Relaxed point defects in In6MoO12 (R-3)

Each is one defect in a periodic cell, named by the atoms that it adds and removes. Nearby atoms may have rearranged, and its site needn't be the most stable one. Unless it was free, the lattice is the bulk crystal's, which may come from another functional.

One interstitial Se atom (In24Mo4O48Se, charge -2), loosely relaxed in r2SCAN:
77
Lattice="-4.754 -8.2342 0 4.754 -8.2342 0 0 -5.4895 11.9346" pbc="T T T"
Mo -4.689 -8.231 0.045
In 0.825 -12.994 0.238
In 1.378 -9.284 0.165
In -2.181 -10.694 0.254
O -1.178 -12.568 0.475
O -0.807 -9.152 0.512
O 2.088 -11.206 0.616
O 3.193 -8.211 1.027
O 0.902 -15.092 1.09
O -3.932 -9.567 1.105
O -0.827 -6.821 1.79
O 1.757 -5.791 1.836
O 0.009 -3.869 1.837
O 0.572 -12.681 2.417
O -1.908 -10.725 2.441
O 1.135 -9.428 2.37
In -1.511 -12.758 2.823
In -0.815 -8.847 2.756
Mo 0.03 -5.529 2.833
In 2.065 -11.259 2.88
In 2.623 -7.973 3.072
O -1.813 -4.931 3.095
In 1.287 -14.59 3.181
In -3.87 -10.381 3.155
O 3.617 -9.881 3.511
O -2.728 -8.306 3.539
O -0.824 -14.686 3.587
O 0.847 -7.142 3.675
O 1.292 -4.225 3.998
O -0.602 -9.577 4.839
O -0.799 -12.298 4.932
O 1.698 -11.249 5.039
Se -0.677 -6.002 5.144
O -3.915 -10.049 5.353
O 1.155 -14.723 5.467
O 2.745 -8.01 5.47
In 3.367 -9.928 5.742
In -2.657 -8.43 5.739
In -0.85 -14.4 5.785
Mo -0.201 -10.911 6.006
In -3.552 -12.024 6.147
In 2.27 -12.984 6.275
In 0.871 -7.597 6.334
O -2.642 -13.844 6.624
O 3.899 -11.621 6.767
O -1.708 -10.832 7.012
O 0.932 -9.729 7.003
O -1.17 -7.873 6.991
O 0.496 -12.382 7.172
O 1.276 -16.988 7.828
O -1.339 -17.48 7.975
O -0.481 -14.862 8.003
O 2.816 -13.526 8.365
O -3.602 -12.126 8.425
O 0.94 -7.287 8.494
In -2.474 -13.972 8.794
Mo -0.108 -16.486 8.914
In 3.945 -11.649 8.907
In -1.432 -7.246 8.939
In 1.309 -9.249 9.107
In 0.88 -13.124 9.171
In -2.311 -10.663 9.188
O -1.109 -12.542 9.518
O 1.992 -11.162 9.501
O -0.895 -9.222 9.555
O 0.516 -18.067 10.008
O 1.265 -15.267 9.957
O -1.436 -16.108 10.166
O -3.133 -13.782 10.867
O 4.046 -12.288 10.935
O -0.771 -6.861 10.934
O 0.901 -12.842 11.347
O 1.19 -9.276 11.271
O -2.014 -10.818 11.439
In -1.308 -12.756 11.674
In 2.207 -11.241 11.703
In -0.803 -8.989 11.776

One interstitial Se atom (In24Mo4O48Se), loosely relaxed in r2SCAN:
77
Lattice="-4.754 -8.2342 0 4.754 -8.2342 0 0 -5.4895 11.9346" pbc="T T T"
In -2.276 -10.647 0.162
In 1.358 -9.151 0.238
In 0.83 -12.984 0.271
O -1.182 -12.579 0.514
O 2.017 -11.094 0.526
O -0.822 -9.201 0.548
O 0.567 -1.625 0.975
O 0.882 -15.208 1.139
O 3.148 -8.107 1.059
O -0.913 -6.832 1.914
O 1.598 -5.668 1.876
O -0.652 -4.072 1.888
O 0.851 -12.742 2.434
O -2.004 -10.819 2.416
O 1.15 -9.34 2.456
In -1.396 -12.771 2.717
In 2.293 -11.238 2.662
In -0.853 -8.913 2.732
Mo 0.014 -5.505 2.978
In -3.903 -10.264 3.112
In 1.35 -14.693 3.182
In 2.582 -7.931 3.171
O -0.831 -14.615 3.497
O 3.624 -9.847 3.499
O -2.728 -8.412 3.516
O 0.683 -7.006 4.012
O -1.588 -5.391 4.008
O 0.919 -4.248 4.038
O 1.804 -11.276 4.764
O -0.65 -9.651 4.836
O -1.084 -12.304 4.876
O -3.936 -10.072 5.326
O 1.163 -14.883 5.38
O 2.91 -7.974 5.364
Mo 0.189 -11.13 5.577
In -2.538 -8.578 5.74
In -0.81 -14.387 5.809
In 3.452 -9.95 5.806
In 2.604 -13.517 6.119
In 0.955 -7.533 6.115
In -3.447 -11.98 6.181
O -2.754 -13.887 6.541
O 3.91 -11.935 6.515
O -1.089 -7.165 6.455
O 1.467 -9.691 6.698
O 0.658 -12.551 6.822
O -2.222 -10.511 7.26
Se -0.429 -10.015 7.612
O 1.45 -16.429 7.79
O -0.645 -14.866 7.95
O -0.953 -17.767 8.01
O 2.692 -13.612 8.349
O 0.877 -7.412 8.375
O -3.707 -12.287 8.531
In 3.847 -11.744 8.712
In -1.279 -7.267 8.708
In -2.518 -14.103 8.834
Mo 0.125 -16.368 8.999
In 0.782 -13.002 9.031
In 1.803 -9.182 9.045
O 1.987 -11.206 9.448
In -2.462 -10.811 9.415
O -1.177 -12.594 9.539
O -1.39 -9.024 9.741
O -1.606 -16.063 9.998
O 0.562 -17.855 10.085
O 0.973 -15.156 10.078
O -0.884 -6.621 10.777
O 4.116 -12.164 10.912
O -3.118 -13.856 10.973
O 1.15 -9.339 11.197
O 0.851 -12.776 11.338
O -2.063 -10.858 11.523
In 2.165 -11.225 11.692
In -0.806 -8.835 11.745
In -1.319 -12.768 11.766
Mo -0.028 -21.882 11.896

One interstitial Se atom (In24Mo4O48Se, charge +2), loosely relaxed in r2SCAN:
77
Lattice="-4.754 -8.2342 0 4.754 -8.2342 0 0 -5.4895 11.9346" pbc="T T T"
Mo 4.732 -8.238 0.008
In 0.934 -13.147 0.334
In -2.369 -10.71 0.348
In 1.375 -9.212 0.251
O -1.107 -12.586 0.466
O 1.954 -11.171 0.526
O -0.919 -9.21 0.555
O 0.965 -15.21 1.098
O -4.186 -9.705 1.105
O 3.12 -8.003 1.068
O 1.587 -5.525 1.881
O -0.706 -4.023 1.93
O -0.894 -6.814 1.95
O 1.146 -9.356 2.415
O 0.868 -12.799 2.463
O -2.037 -10.803 2.485
In -1.317 -12.723 2.666
In 2.239 -11.259 2.744
In -0.851 -8.918 2.753
Mo 0.027 -5.461 2.976
In 1.388 -14.709 3.226
In 2.553 -7.962 3.164
In -3.936 -10.261 3.254
O -0.855 -14.625 3.442
O 3.577 -9.856 3.58
O -2.746 -8.417 3.575
O 0.792 -6.868 4.004
O -1.6 -5.389 4.036
O 0.847 -4.127 4.079
O -0.959 -12.172 4.831
O 1.582 -11.208 4.833
O -0.458 -9.375 4.871
O 2.829 -7.998 5.427
O 1.076 -14.765 5.465
In -1.004 -14.202 5.516
O -3.952 -9.96 5.494
In -2.289 -8.659 5.698
In 3.288 -9.995 5.791
Mo 0.074 -10.995 5.919
In 2.593 -13.477 6.118
In 0.877 -7.558 6.092
In -3.477 -11.879 6.183
O -2.824 -13.832 6.51
O -1.084 -7.091 6.497
O 3.818 -11.86 6.561
O -1.596 -10.661 6.938
O 1.12 -9.618 6.933
O 0.684 -12.211 7.084
Se 0.133 -16.051 7.374
O -0.407 -14.407 7.686
O 1.777 -16.529 7.797
O -1.07 -17.894 8.267
O 2.687 -13.606 8.376
O -3.651 -12.027 8.391
O 0.909 -7.317 8.395
In -2.639 -13.927 8.732
In 3.809 -11.792 8.793
In -1.232 -7.213 8.765
In -2.127 -10.755 9.122
In 1.264 -9.296 9.092
In 0.812 -13.069 9.168
O -1.192 -12.65 9.53
O 1.884 -11.215 9.539
O -0.875 -9.166 9.462
Mo -0.231 -16.739 9.604
O 0.799 -15.288 10.007
O 0.764 -18.134 10.157
O -1.824 -16.155 10.154
O -3.267 -13.866 10.855
O 4.04 -12.276 10.892
O -1.024 -6.803 10.904
O 0.841 -12.87 11.372
O -1.93 -10.84 11.405
O 1.1 -9.367 11.376
In 2.184 -11.288 11.743
In -0.884 -8.935 11.74
In -1.347 -12.778 11.783

One interstitial Se atom (In24Mo4O48Se, charge +4), loosely relaxed in r2SCAN:
77
Lattice="-4.754 -8.2342 0 4.754 -8.2342 0 0 -5.4895 11.9346" pbc="T T T"
In 0.879 -13.036 0.192
In -2.22 -10.706 0.193
In 1.35 -9.188 0.191
O -1.118 -12.628 0.605
O 1.992 -11.122 0.61
O -0.868 -9.178 0.607
O 0.952 -15.184 1.061
O -4.117 -9.702 1.066
O 3.168 -8.054 1.061
O 1.647 -5.723 1.827
O -0.632 -3.965 1.841
O -1 -6.785 1.857
O 0.912 -12.814 2.485
O -2.032 -10.846 2.482
O 1.132 -9.275 2.49
Mo 0.026 -5.476 2.454
In -1.245 -12.71 2.817
In 2.121 -11.195 2.825
In -0.877 -9.015 2.814
In 1.266 -14.748 3.167
In -3.89 -10.208 3.175
In 2.637 -8.003 3.165
O -0.908 -14.623 3.576
O 3.613 -9.942 3.571
O -2.71 -8.374 3.577
O 0.554 -6.837 4.039
O 0.864 -4.337 4.015
O -1.461 -5.322 4.055
O -1.101 -12.16 4.972
O 1.57 -11.337 4.986
O -0.485 -9.439 4.975
Se -0.041 -5.526 5.111
O 1.119 -14.753 5.377
O -3.826 -10.064 5.377
O 2.728 -8.122 5.373
In -0.908 -14.449 5.81
In 3.47 -10.038 5.801
In -2.556 -8.441 5.804
Mo -0.028 -10.963 6.012
In 2.192 -13.235 6.296
In -3.122 -11.779 6.299
In 0.908 -7.898 6.323
O 3.895 -11.989 6.436
O -1.045 -7.071 6.37
O -2.811 -13.862 6.452
O 0.389 -12.493 7.126
O -1.539 -10.587 7.121
O 1.097 -9.856 7.126
O -0.775 -17.852 7.862
O 1.62 -16.454 7.862
O -0.795 -15.094 7.874
O 2.723 -13.523 8.365
O -3.568 -12.077 8.382
O 0.826 -7.341 8.391
In -2.563 -14.04 8.738
In 3.935 -11.677 8.731
In -1.377 -7.222 8.741
Mo -0.001 -16.47 8.968
In 0.85 -13.018 9.239
In -2.197 -10.699 9.242
In 1.331 -9.224 9.248
O -1.171 -12.64 9.507
O 2.029 -11.159 9.495
O -0.859 -9.137 9.503
O 0.734 -17.889 10.011
O -1.592 -16.395 10.012
O 0.875 -15.132 10.012
O -0.567 -20.469 10.854
O -3.167 -13.981 10.86
O -1.004 -6.734 10.856
O 0.852 -12.754 11.43
O -1.959 -10.822 11.439
O 1.119 -9.359 11.439
In -1.411 -12.833 11.641
In 2.331 -11.278 11.625
In -0.904 -8.824 11.635
Mo -4.748 -13.729 11.93

One interstitial Se atom (In24Mo4O48Se, charge +6), loosely relaxed in r2SCAN:
77
Lattice="-4.754 -8.2342 0 4.754 -8.2342 0 0 -5.4895 11.9346" pbc="T T T"
In 0.912 -13.129 0.283
In -2.345 -10.678 0.289
In 1.382 -9.081 0.301
O -1.125 -12.62 0.504
O 1.998 -11.088 0.508
O -0.896 -9.163 0.525
O 3.153 -7.873 1.033
O -3.634 -7.01 1.026
O 0.477 -1.532 1.043
O -0.859 -6.792 2.059
O 1.575 -5.558 2.054
O -0.711 -4.057 2.061
O 0.899 -12.816 2.416
O -2.076 -10.821 2.424
O 1.146 -9.252 2.432
In -1.279 -12.731 2.653
In 2.171 -11.184 2.662
In -0.908 -8.978 2.679
In 1.419 -14.782 3.084
In -4.031 -10.29 3.095
In 2.591 -7.825 3.087
Mo 0.001 -5.476 3.068
O -0.748 -14.592 3.608
O 3.505 -9.789 3.628
O -2.783 -8.507 3.625
O 0.963 -6.831 4.205
O -1.677 -5.63 4.201
O 0.696 -3.957 4.211
O -1.1 -12.06 4.743
O 1.498 -11.372 4.754
O -0.4 -9.454 4.766
In -0.895 -13.993 5.651
In 3.043 -10.199 5.674
In -2.187 -8.705 5.668
O 0.581 -17.822 5.82
O -1.493 -16.267 5.815
O 0.888 -15.231 5.818
Mo 0 -10.98 5.791
In 2.541 -13.553 6.214
In -3.523 -11.869 6.226
In 0.959 -7.476 6.215
O -2.717 -13.807 6.58
O 3.802 -11.881 6.586
O -1.118 -7.202 6.581
Se -0.005 -16.441 6.825
O -1.681 -10.615 6.839
O 1.135 -9.688 6.842
O 0.512 -12.553 6.858
O -0.875 -17.573 7.927
O 1.411 -16.631 7.927
O -0.548 -15.124 7.933
O 2.691 -13.578 8.384
O -3.625 -12.012 8.395
O 0.899 -7.315 8.386
In -2.598 -13.962 8.767
In 3.878 -11.724 8.771
In -1.307 -7.228 8.755
In 0.852 -12.933 9.126
In -2.136 -10.733 9.106
In 1.26 -9.239 9.106
O -1.147 -12.646 9.443
O 2.018 -11.109 9.445
O -0.897 -9.139 9.439
Mo -0.007 -16.451 9.513
O 0.645 -17.978 10.107
O -1.651 -16.247 10.117
O 0.99 -15.128 10.125
O -0.955 -6.731 10.835
O -3.176 -13.93 10.86
O 4.144 -12.23 10.866
O -1.961 -10.793 11.347
O 1.112 -9.349 11.349
O 0.819 -12.735 11.36
In -1.388 -12.732 11.773
In 2.204 -11.256 11.762
In -0.861 -8.912 11.762
Mo -0.011 -5.485 11.841

One interstitial Se atom (In24Mo4O48Se, charge -1, atomic moments summing to 0.9 μB), loosely relaxed in r2SCAN:
77
Lattice="-4.754 -8.2342 0 4.754 -8.2342 0 0 -5.4895 11.9346" pbc="T T T"
In 0.836 -13.075 0.219
In -2.189 -10.695 0.243
In 1.37 -9.092 0.308
O 1.94 -11.1 0.511
O -0.853 -9.127 0.535
O -1.138 -12.643 0.596
O 0.952 -15.166 1.106
O -4.044 -9.681 1.059
O 3.187 -8.056 1.08
O -0.918 -6.793 1.914
O -0.679 -4.074 1.857
O 1.675 -5.77 2.017
O 0.812 -12.793 2.445
O -1.934 -10.793 2.43
O 1.117 -9.284 2.451
In 2.166 -11.257 2.691
In -1.394 -12.774 2.828
In -0.893 -8.865 2.75
Mo -0.059 -5.464 3.011
In -3.838 -10.248 3.148
In 1.321 -14.697 3.219
In 2.524 -7.866 3.157
O 3.64 -9.94 3.368
O -2.761 -8.38 3.582
O -0.832 -14.651 3.71
O 0.924 -4.124 3.947
O -1.673 -5.253 3.999
O 0.52 -6.821 4.132
O 1.492 -11.163 4.808
O -0.647 -9.472 4.834
O -1.13 -12.173 4.906
O 2.371 -8.456 5.161
O -3.922 -10.055 5.37
O 1.2 -14.861 5.474
In 3.391 -10.271 5.483
In -0.643 -14.019 5.882
Mo -0.003 -10.806 5.921
In -2.609 -8.567 5.926
In -3.295 -11.979 6.077
In 2.614 -13.511 6.189
In 0.918 -7.481 6.206
O 4.053 -12.089 6.361
O -2.641 -13.931 6.516
O -1.111 -7.201 6.547
O 0.68 -12.415 6.891
O -1.684 -10.759 6.949
O 0.688 -9.68 7.129
Se -1.011 -16.392 7.346
O 3.224 -9.952 7.618
O 1.81 -16.77 8.135
O -0.381 -14.513 8.173
O 2.801 -13.534 8.389
O -3.596 -12.089 8.351
O 0.898 -7.238 8.447
In 3.926 -11.693 8.745
In -2.469 -13.923 8.788
In -1.252 -7.247 8.791
In 0.849 -12.907 9.092
In -2.234 -10.576 9.08
In 1.435 -9.181 9.217
Mo 0.234 -16.324 9.349
O -1.144 -12.403 9.537
O 2.022 -11.152 9.588
O -0.735 -9.178 9.565
O 0.552 -18.094 9.992
O -1.559 -16.308 10.121
O 1.163 -14.968 10.119
O -3.11 -13.833 10.885
O 4.123 -12.289 10.887
O -0.862 -6.795 10.903
O 0.822 -12.728 11.42
O -2.03 -10.748 11.414
O 1.16 -9.342 11.461
In -1.342 -12.677 11.731
In -0.862 -8.916 11.737
In 2.203 -11.258 11.804
Mo -4.709 -13.711 11.924

One interstitial Se atom (In24Mo4O48Se, charge +1, atomic moments summing to 0.8 μB), loosely relaxed in r2SCAN:
77
Lattice="-4.754 -8.2342 0 4.754 -8.2342 0 0 -5.4895 11.9346" pbc="T T T"
In -2.26 -10.649 0.179
In 1.365 -9.146 0.247
In 0.841 -12.959 0.308
O -1.183 -12.596 0.506
O 2.032 -11.091 0.512
O -0.823 -9.189 0.549
O 0.615 -1.562 0.985
O 0.853 -15.173 1.13
O 3.145 -8.105 1.063
O -0.939 -6.816 1.914
O 1.59 -5.694 1.865
O -0.628 -4.061 1.88
O -1.988 -10.828 2.425
O 0.862 -12.724 2.464
O 1.149 -9.347 2.467
In 2.332 -11.224 2.64
In -1.41 -12.801 2.683
In -0.848 -8.906 2.731
Mo 0.015 -5.504 2.97
In -3.89 -10.268 3.116
In 1.357 -14.689 3.179
In 2.58 -7.932 3.175
O -0.83 -14.62 3.515
O 3.646 -9.828 3.503
O -2.717 -8.415 3.524
O 0.676 -7.01 4.014
O -1.575 -5.397 4.023
O 0.921 -4.245 4.031
O 1.845 -11.24 4.747
O -1.082 -12.311 4.836
O -0.646 -9.643 4.9
O 1.164 -14.888 5.379
O -3.928 -10.083 5.357
O 2.89 -7.989 5.389
Mo 0.192 -11.178 5.469
In -2.569 -8.559 5.729
In -0.808 -14.416 5.819
In 3.447 -9.943 5.821
In 2.626 -13.548 6.126
In 0.943 -7.516 6.12
In -3.488 -11.988 6.178
O -2.741 -13.869 6.537
O 3.881 -11.926 6.517
O -1.102 -7.238 6.509
O 0.702 -12.549 6.761
O 1.377 -9.654 6.752
O -2.169 -10.468 7.281
Se -0.394 -10.315 7.6
O 1.422 -16.453 7.795
O -0.979 -17.739 8.018
O -0.613 -14.812 7.971
O 2.684 -13.613 8.349
O 0.869 -7.387 8.375
O -3.719 -12.233 8.486
In 3.813 -11.732 8.715
In -2.526 -14.069 8.828
In -1.286 -7.247 8.759
Mo 0.116 -16.362 9.013
In 0.77 -13.047 9.035
In 1.78 -9.141 9.064
O 1.926 -11.184 9.411
O -1.182 -12.547 9.513
In -2.514 -10.789 9.451
O -1.266 -9.094 9.641
O -1.6 -16.024 10.001
O 0.545 -17.852 10.107
O 1.014 -15.179 10.085
O -0.874 -6.694 10.82
O -3.136 -13.792 10.944
O 4.052 -12.218 10.879
O 1.166 -9.326 11.213
O 0.843 -12.789 11.315
O -2.056 -10.835 11.532
In 2.157 -11.236 11.667
In -0.8 -8.834 11.711
In -1.314 -12.756 11.754
Mo -0.022 -21.878 11.911

One interstitial Se atom (In24Mo4O48Se, charge +3, atomic moments summing to 0.9 μB), loosely relaxed in r2SCAN:
77
Lattice="-4.754 -8.2342 0 4.754 -8.2342 0 0 -5.4895 11.9346" pbc="T T T"
Mo 0.002 -0.002 0
In 0.881 -13.038 0.194
In -2.228 -10.713 0.195
In 1.348 -9.188 0.19
O -1.112 -12.608 0.588
O 1.966 -11.126 0.595
O -0.856 -9.206 0.585
O 0.899 -15.16 1.071
O -4.075 -9.673 1.07
O 3.167 -8.105 1.066
O -1.07 -6.828 1.833
O 1.701 -5.766 1.839
O -0.621 -3.889 1.841
Mo 0.004 -5.486 2.382
O 0.912 -12.81 2.483
O -2.042 -10.856 2.482
O 1.129 -9.273 2.487
In -1.268 -12.738 2.794
In 2.144 -11.195 2.808
In -0.89 -9.002 2.784
In 1.292 -14.745 3.168
In -3.907 -10.219 3.172
In 2.615 -7.974 3.165
O -0.881 -14.632 3.591
O 3.604 -9.913 3.583
O -2.722 -8.389 3.585
O 0.547 -6.884 4.036
O -1.482 -5.29 4.038
O 0.916 -4.329 4.03
O -1.068 -12.176 4.948
O -0.497 -9.474 4.936
O 1.582 -11.323 4.971
Se -0.013 -5.51 5.008
O 1.139 -14.767 5.39
O -3.845 -10.063 5.385
O 2.73 -8.095 5.387
In -0.885 -14.439 5.823
In 3.452 -10.016 5.814
In -2.563 -8.459 5.817
Mo -0.02 -10.969 5.962
In 2.242 -13.259 6.299
In -3.153 -11.78 6.318
In 0.904 -7.858 6.332
O -1.064 -7.123 6.438
O -2.793 -13.849 6.477
O 3.897 -11.961 6.472
O 0.436 -12.497 7.111
O -1.541 -10.622 7.11
O 1.079 -9.826 7.11
O -0.808 -17.831 7.882
O 1.606 -16.491 7.885
O -0.773 -15.076 7.89
O 2.739 -13.531 8.389
O -3.581 -12.075 8.414
O 0.841 -7.327 8.42
In -2.559 -14.03 8.747
In 3.927 -11.672 8.742
In -1.372 -7.232 8.738
Mo -0.005 -16.468 8.983
In 0.85 -13.013 9.215
In -2.193 -10.694 9.227
In 1.331 -9.227 9.229
O -1.165 -12.633 9.503
O 2.024 -11.156 9.502
O -0.857 -9.14 9.504
O 0.719 -17.899 10.021
O -1.6 -16.377 10.021
O 0.885 -15.13 10.016
O -3.161 -13.949 10.87
O 4.157 -12.237 10.865
O -0.988 -6.752 10.863
O 0.845 -12.757 11.42
O -1.957 -10.819 11.432
O 1.115 -9.368 11.434
In -1.397 -12.829 11.649
In 2.307 -11.272 11.651
In -0.905 -8.839 11.652

One interstitial Se atom (In24Mo4O48Se, charge +5, atomic moments summing to 0.9 μB), loosely relaxed in r2SCAN:
77
Lattice="-4.754 -8.2342 0 4.754 -8.2342 0 0 -5.4895 11.9346" pbc="T T T"
In 0.904 -13.117 0.296
In -2.335 -10.677 0.302
In 1.39 -9.09 0.309
O -1.123 -12.603 0.512
O 1.978 -11.099 0.514
O -0.882 -9.173 0.524
O 3.156 -7.906 1.064
O -3.683 -7 1.062
O 0.51 -1.513 1.071
O -0.852 -6.807 2.007
O 1.578 -5.542 2.007
O -0.734 -4.066 2.01
O 0.879 -12.815 2.431
O -2.059 -10.804 2.439
O 1.153 -9.27 2.442
In -1.306 -12.725 2.68
In 2.172 -11.208 2.686
In -0.887 -8.957 2.693
Mo -0.004 -5.474 3.036
In 1.389 -14.759 3.149
In -3.994 -10.272 3.154
In 2.585 -7.859 3.15
O -0.787 -14.588 3.593
O 3.522 -9.826 3.606
O -2.758 -8.474 3.608
O 0.908 -6.831 4.158
O -1.64 -5.587 4.158
O 0.716 -4.004 4.163
O -1.106 -12.067 4.78
O 1.505 -11.376 4.788
O -0.404 -9.451 4.792
O 0.984 -15.051 5.679
In -0.892 -14.002 5.658
In 3.052 -10.203 5.672
O -4.06 -9.766 5.686
In -2.191 -8.689 5.671
O 3.052 -8.048 5.677
Mo -0.006 -10.972 5.861
In 2.532 -13.548 6.192
In -3.519 -11.866 6.197
In 0.963 -7.476 6.191
O -2.724 -13.793 6.577
O 3.799 -11.899 6.581
O -1.1 -7.196 6.581
Se -0.004 -16.451 6.798
O 0.502 -12.529 6.913
O -1.635 -10.621 6.901
O 1.102 -9.727 6.903
O -0.882 -17.613 7.905
O 1.441 -16.626 7.907
O -0.574 -15.11 7.917
O 2.697 -13.578 8.39
O -3.626 -12.007 8.391
O 0.905 -7.314 8.385
In -2.607 -13.95 8.772
In 3.879 -11.727 8.777
In -1.289 -7.217 8.77
In 0.857 -12.927 9.129
In -2.142 -10.732 9.121
In 1.256 -9.235 9.121
Mo -0.01 -16.448 9.477
O -1.145 -12.645 9.457
O 2.02 -11.104 9.458
O -0.901 -9.136 9.456
O 0.638 -17.971 10.095
O -1.646 -16.249 10.107
O 0.984 -15.137 10.116
O -3.176 -13.904 10.872
O 4.122 -12.236 10.88
O -0.949 -6.746 10.864
O 0.837 -12.747 11.357
O -1.979 -10.801 11.353
O 1.113 -9.335 11.353
In -1.373 -12.738 11.773
In 2.209 -11.251 11.769
In -0.869 -8.903 11.768
Mo 4.747 -13.711 11.893
